Relaxed surfaces of TlAgZn2As2Se4S2 (I222)

Miller indices refer to the conventional cell with roughly a = 10.6 Å, b = 9.9 Å, c = 11.5 Å. A slab's termination, or an adsorbate's site, needn't be the most stable one. Unless it was free, the lattice is the bulk crystal's, which may come from another functional.

A (101) slab (4 Ag, 8 As, 8 S, 16 Se, 4 Tl and 8 Zn atoms), relaxed in r2SCAN with the first 18 atoms held:
48
Lattice="9.2482 0 0 -4.0853 8.297 0 0 0 30.2283" pbc="T T F"
Se -1.997 6.037 11.486
Zn 7.951 0.807 13.241
Se 3.642 4.902 13.268
Zn 4.864 2.728 13.378
S 7.24 3.067 13.357
Se 1.092 0.281 13.488
Tl 0.654 5.348 13.92
As 1.638 2.052 14.985
S 2.816 7.94 15.021
S 3.891 1.516 15.207
As 4.292 6.155 15.244
Tl -1.564 6.728 16.309
Se 2.945 4.883 16.741
Zn 7.56 1.051 16.85
S 6.814 3.332 16.872
Se 0.801 0.915 16.961
Zn 4.472 2.972 16.988
Se 0.225 4.654 18.742
As 1.647 2.428 7.193
S -0.188 3.644 7.604
Se 3.227 3.84 8.281
Tl 6.287 2.096 8.502
Se 0.966 0.471 8.677
Zn 1.146 4.827 9.103
S 0.804 7.183 9.147
Zn -1.448 7.358 9.481
Se 7.552 0.143 10.892
Ag 1.691 1.297 11.062
Se 4.345 1.707 11.183
As -1.588 3.685 11.169
Se 0.792 3.805 11.341
As 1.212 7.791 11.335
Ag 4.732 6.302 11.397
Ag 1.576 2.511 18.831
As 4.466 0.011 18.893
Se -3.009 6.171 18.887
Se 6.873 0.134 19.046
As 7.182 3.982 19.059
Ag 3.592 5.869 19.166
Se 4.053 2.32 19.336
Zn 1.168 5.73 20.747
Zn -2.249 6.939 21.125
S 0.016 7.673 21.081
Se 3.171 4.853 21.552
Tl 6.364 2.049 21.726
Se 0.032 0.073 21.947
S 6.528 5.22 22.625
As 4.626 6.329 23.036

A (101) slab (4 Ag, 8 As, 8 S, 16 Se, 4 Tl and 8 Zn atoms), relaxed in r2SCAN with the first 16 atoms held:
48
Lattice="9.2482 0 0 -4.0853 8.297 0 0 0 29.8553" pbc="T T F"
Se 0.466 1.123 13.081
Zn 0.691 5.325 13.054
Zn -2.397 7.246 13.191
S -0.021 7.585 13.17
Se 3.08 4.799 13.301
Tl 6.727 1.569 13.733
S -0.359 4.161 14.834
As 3.626 6.57 14.798
S 5.879 6.034 15.021
As 1.117 2.376 15.057
Tl 4.509 2.949 16.122
Se -0.23 1.104 16.554
Zn 0.299 5.569 16.664
S -0.446 7.85 16.685
Se 2.789 5.433 16.774
Zn -2.788 7.49 16.801
S 4.753 0.942 7.681
Se 8.84 0.07 7.779
Tl -0.625 6.753 8.113
As 5.103 6.168 8.223
Se 3.159 4.867 8.455
Zn 6.761 0.908 8.736
Zn 4.531 2.832 8.93
S 6.909 3.363 8.919
Se 0.34 4.658 10.701
Ag 3.844 5.808 10.892
As -1.933 3.974 11.028
Se -2.804 6.272 10.958
As 0.345 8.202 10.981
Se 2.744 8.265 11.05
Se 4.16 2.253 11.332
Ag 1.655 2.574 11.303
Se 6.256 0.948 18.523
Ag 3.566 7.14 18.552
Se 3.027 2.334 18.805
As 6.407 4.539 18.827
As 4.03 0.154 18.874
Se -0.395 4.773 18.897
Ag 0.337 2.236 18.964
Se -3.232 6.881 19.155
Zn 6.612 1.537 20.925
S 6.038 3.905 20.936
Zn 3.901 2.687 21.119
Se -0.204 1.205 21.401
As 0.104 3.523 21.632
Tl -0.926 6.94 21.742
Se 2.231 4.183 22.076
S 4.819 0.902 22.174

A (301) slab (8 Ag, 16 As, 16 S, 32 Se, 8 Tl and 16 Zn atoms), relaxed in r2SCAN with the first 42 atoms held:
96
Lattice="9.7722 0 0 -4.8861 18.1727 0 0 0 28.7295" pbc="T T F"
Se 5.702 9.16 11.444
Tl 0 14.934 11.502
S 1.543 0.095 11.664
Se 1.2 9.208 11.794
Zn 4.886 13.972 11.795
Zn 4.886 4.856 12.114
As 7.165 2.016 12.54
S 3.343 15.645 12.464
Ag -2.832 11.085 12.675
Ag 2.832 11.085 12.675
As 2.279 1.981 12.81
S 3.343 6.525 12.886
Zn 4.886 17.314 13.236
Zn 4.886 8.198 13.555
Se 1.2 12.962 13.556
S 6.429 3.902 13.686
Tl 0 7.235 13.849
Se 5.702 13.01 13.906
Se 4.07 0.911 13.959
Se 8.572 1.066 14.276
As -2.279 14.539 14.262
Se -1.2 10.019 14.453
As 2.608 14.719 14.467
Se 4.07 10.174 14.771
Se 0.816 16.247 14.823
Tl 0 3.849 14.881
S 6.429 7.183 15.043
Zn 4.886 2.887 15.174
Se -3.686 16.296 15.173
Zn 0 11.944 15.493
S 3.343 4.56 15.843
As 2.279 9.104 15.919
Ag 2.832 0 16.054
Ag 6.94 0 16.054
As 7.165 9.069 16.19
S -1.543 13.613 16.266
Zn 4.886 6.229 16.615
Se 1.2 1.877 16.935
Zn 0 15.286 16.934
S 1.543 10.99 17.065
Tl 4.886 14.323 17.228
Se 5.702 1.925 17.285
Se -1.006 5.483 6.728
Ag 0.073 3.335 7.197
As 7.932 0.17 7.644
Se 3.102 14.019 7.552
Se 0.487 0.983 7.816
Se 6.396 1.879 8.085
S 1.441 10.97 8.251
Tl 4.846 8.256 8.595
Zn -0.332 6.441 8.687
Ag 7.684 4.107 8.845
S -1.563 8.447 9.148
Zn 4.191 15.481 9.062
As -3.326 12.737 9.269
As 2.126 12.768 9.299
Zn -0.043 10.118 9.804
S 3.217 17.397 9.778
Se 6.059 5.83 10.146
S -3.55 14.868 10.059
Zn -0.041 1.018 10.201
Tl 5.019 0.44 10.36
Se 4.213 11.955 10.51
Se 0.927 5.743 10.591
Se -1.474 12.161 10.626
As 2.56 7.395 10.885
Se 3.536 3.02 11.037
As 7.464 7.548 11.121
Se 8.851 3.052 11.223
Se -0.922 8.033 17.508
As 7.465 3.536 17.607
Se 3.535 8.064 17.692
As 2.562 3.689 17.845
Se 0.933 5.343 18.142
Se 3.413 17.096 18.103
Se -0.671 17.303 18.22
Tl 5.02 10.645 18.363
Zn -0.041 10.068 18.529
Se 6.062 5.255 18.583
S 1.335 14.389 18.671
Zn -0.042 0.967 18.924
S -1.671 11.862 18.951
As -2.759 16.491 19.431
As 1.559 16.521 19.46
S 8.212 2.639 19.581
Zn -0.696 13.777 19.668
Ag 7.684 6.979 19.885
Zn -0.331 4.645 20.043
Tl 4.848 2.83 20.135
S 1.442 0.118 20.479
Se 6.393 9.206 20.642
Se 0.485 10.104 20.914
As -1.842 10.915 21.085
Se -1.785 15.239 21.178
Ag 0.073 7.751 21.533
Se -1.006 5.602 22.002

A (110) slab (4 Ag, 8 As, 8 S, 16 Se, 4 Tl and 8 Zn atoms), relaxed in r2SCAN with the first 21 atoms held:
48
Lattice="9.2482 0 0 -1.9876 9.0321 0 0 0 27.8374" pbc="T T F"
Se 4.552 1.801 11.311
As -0.732 4.234 11.334
Tl 1.564 1.014 11.371
Se 1.691 4.101 11.431
Tl 6.607 7.287 11.371
As 3.214 8.496 11.408
S 1.739 7.796 13.065
Se 8.161 2.776 13.185
Se 4.887 5.48 13.196
Zn 2.397 5.507 13.368
Ag 5.581 2.948 13.453
Se 5.178 8.804 14.384
S -1.272 6.697 14.593
As 2.062 2.131 14.758
Zn -0.691 4.428 14.963
Zn 2.788 8.755 14.963
As 5.724 6.622 15.169
S 1.651 4.348 15.333
Se 4.31 2.067 15.542
Ag 7.752 1.203 16.474
Zn -0.299 7.675 16.558
Se 1.81 3.969 6.84
S 4.823 2.075 7.472
As 5.792 6.329 7.532
Se -1.081 6.474 7.707
Zn -0.267 4.312 8.05
S 5.538 8.493 8.092
Zn 3.354 8.958 8.185
As 2.751 2.416 8.346
Ag 2.566 5.12 9.148
Zn 5.851 2.913 9.454
Se 1.814 7.718 9.522
S 8.219 2.748 9.579
Se 5.166 5.244 9.654
Se 1.136 1.088 16.731
Se 7.079 3.708 16.702
S 2.035 7.425 16.718
Tl 4.644 5.516 18.432
Se 7.673 6.755 18.492
As -0.895 4.421 18.632
As 2.378 8.793 18.599
Se 4.815 8.785 18.575
Tl 2.246 2.846 19.064
Zn 7.679 1.593 19.849
S 6.856 3.721 20.118
Se 2.096 7.147 20.234
Ag -0.224 8.213 20.213
Se 0.553 1.286 20.795

A (011) slab (4 Ag, 8 As, 8 S, 16 Se, 4 Tl and 8 Zn atoms), relaxed in r2SCAN with the first 18 atoms held:
48
Lattice="9.2482 0 0 3.1753 8.686 0 0 0 27.8474" pbc="T T F"
As 5.237 6.743 11.069
As 8.377 2.472 11.393
Se 7.486 7.355 11.563
Tl 2.521 1.763 12.372
Se 10.341 5.108 12.811
Ag 10.927 7.64 12.802
S 6.902 3.449 12.903
Se 4.302 7.778 13.057
Zn 7.951 5.559 13.177
S 3.891 4.097 14.671
As 4.431 0.017 14.877
Se 10.05 2.256 14.892
Se 6.854 0.022 15.041
Zn 7.56 2.415 14.966
Zn 4.864 6.271 14.966
As 10.887 4.53 15.056
S 7.24 6.438 15.262
Zn 4.472 3.127 16.756
Se 4.823 5.08 7.108
Se 8.115 7.48 7.071
S 8.007 0.562 7.216
As 2.345 5.182 7.178
S 1.994 2.94 7.343
Zn 9.098 2.538 7.908
Zn 5.855 7.098 7.906
As 5.88 0.769 8.023
Zn 11.837 8.143 9.232
Se 7.667 3.755 9.411
Ag 8.595 6.267 9.419
Se 11.242 5.818 9.476
S 4.903 8.45 9.534
Tl 4.423 3.493 9.719
Se 7.076 0.546 10.827
Se 3.629 7.384 16.708
S 6.787 3.54 16.857
Se 4.012 0.726 17.129
Ag 1.38 1.153 17.283
Tl 10.045 6.584 17.671
Se 3.073 4.175 18.49
As 7.121 2.125 18.712
As 4.241 6.26 18.794
Se 9.449 2.587 19.124
Tl 7.313 6.628 19.741
S 2.725 7.285 20.045
Zn 0.865 0.494 20.088
Ag 4.058 2.285 20.177
Se 6.324 3.5 20.42
Se 2.959 0.232 21.092

A (011) slab (4 Ag, 8 As, 8 S, 16 Se, 4 Tl and 8 Zn atoms), relaxed in r2SCAN with the first 18 atoms held:
48
Lattice="9.2482 0 0 3.1753 8.686 0 0 0 27.8474" pbc="T T F"
As 5.237 6.743 11.069
As 8.377 2.472 11.393
Se 7.486 7.355 11.563
Tl 2.521 1.763 12.372
Se 10.341 5.108 12.811
Ag 10.927 7.64 12.802
S 6.902 3.449 12.903
Se 4.302 7.778 13.057
Zn 7.951 5.559 13.177
S 3.891 4.097 14.671
As 4.431 0.017 14.877
Se 10.05 2.256 14.892
Se 6.854 0.022 15.041
Zn 7.56 2.415 14.966
Zn 4.864 6.271 14.966
As 10.887 4.53 15.056
S 7.24 6.438 15.262
Zn 4.472 3.127 16.756
Se 4.806 5.073 7.098
Se 8.099 7.451 7.061
S 7.994 0.55 7.209
As 2.329 5.178 7.178
S 1.973 2.936 7.339
Zn 9.077 2.528 7.904
Zn 5.84 7.089 7.9
As 5.849 0.767 7.962
Zn 11.821 8.149 9.234
Se 7.657 3.748 9.417
Ag 8.595 6.261 9.421
Se 11.237 5.818 9.477
S 4.896 8.445 9.531
Tl 4.415 3.468 9.696
Se 7.078 0.546 10.837
Se 3.636 7.377 16.745
S 6.802 3.465 16.926
Se 4.011 0.72 17.125
Ag 1.39 1.162 17.306
Tl 9.972 7.053 17.778
Se 2.934 4.188 18.361
As 7.134 1.901 18.664
As 4.217 6.168 18.786
Se 9.418 2.449 19.234
Tl 7.238 6.112 19.826
Ag 3.692 2.226 19.911
S 2.791 7.206 20.118
Zn 0.989 0.372 20.157
Se 6.154 3.044 20.44
Se 3.121 0.051 21.045
